Relaxed crystal structures

LiMnSi2O6 (C2/c), relaxed in r2SCAN:
{"group": "C2/c", "cell": {"a": 9.494, "b": 8.433, "c": 5.396, "beta": 107.82}, "sites": [["Li", "4e", 0, 0.2636, 0.25], ["Mn", "4e", 0, 0.9101, 0.25], ["Si", "8f", 0.2998, 0.0888, 0.2746], ["O", "8f", 0.1195, 0.0848, 0.1751], ["O", "8f", 0.3686, 0.2637, 0.3198], ["O", "8f", 0.3601, -0.0063, 0.063]]}

LiMnGe2O6 (C2/c), relaxed in r2SCAN:
{"group": "C2/c", "cell": {"a": 9.916, "b": 8.412, "c": 5.665, "beta": 107.99}, "sites": [["Li", "4e", 0, 0.2796, 0.25], ["Mn", "4e", 0, 0.9185, 0.25], ["Ge", "8f", 0.2936, 0.0915, 0.26], ["O", "8f", 0.1082, 0.0931, 0.1686], ["O", "8f", 0.3584, 0.2826, 0.2826], ["O", "8f", 0.3663, -0.0274, 0.0728]]}

AgMnSi2O6 (C2/c), relaxed in r2SCAN:
{"group": "C2/c", "cell": {"a": 9.556, "b": 8.769, "c": 5.397, "beta": 103.83}, "sites": [["Ag", "4e", 0, 0.2961, 0.25], ["Mn", "4e", 0, 0.8993, 0.25], ["Si", "8f", 0.2918, 0.0863, 0.237], ["O", "8f", 0.1173, 0.0671, 0.1604], ["O", "8f", 0.3549, 0.2568, 0.2802], ["O", "8f", 0.3532, 0.005, 0.0094]]}

Li3Mn2Nb3O12 (R3), relaxed in r2SCAN:
{"group": "R3", "cell": {"a": 5.117, "c": 27.523}, "sites": [["Mn", "3a", 0, 0, -0.008], ["Mn", "3a", 0, 0, 0.6373], ["Nb", "3a", 0, 0, 0.243], ["Nb", "3a", 0, 0, 0.4928], ["Nb", "3a", 0, 0, 0.743], ["Li", "3a", 0, 0, 0.1311], ["Li", "3a", 0, 0, 0.3784], ["Li", "3a", 0, 0, 0.8875], ["O", "9b", -0.0542, -0.335, 0.0245], ["O", "9b", 0.0097, 0.3769, 0.1095], ["O", "9b", 0.2903, 0.3256, 0.1937], ["O", "9b", 0.3469, 0.0558, 0.2777]]}

LiMnGe2O6 (C2/c), relaxed in r2SCAN:
{"group": "C2/c", "cell": {"a": 9.506, "b": 8.559, "c": 5.315, "beta": 98.29}, "sites": [["Li", "4e", 0, 0.2665, 0.25], ["Mn", "4e", 0, 0.9062, 0.25], ["Ge", "8f", 0.3015, 0.0909, 0.2157], ["O", "8f", 0.1156, 0.0793, 0.1446], ["O", "8f", 0.3782, 0.2561, 0.3649], ["O", "8f", 0.3635, 0.0683, -0.083]]}
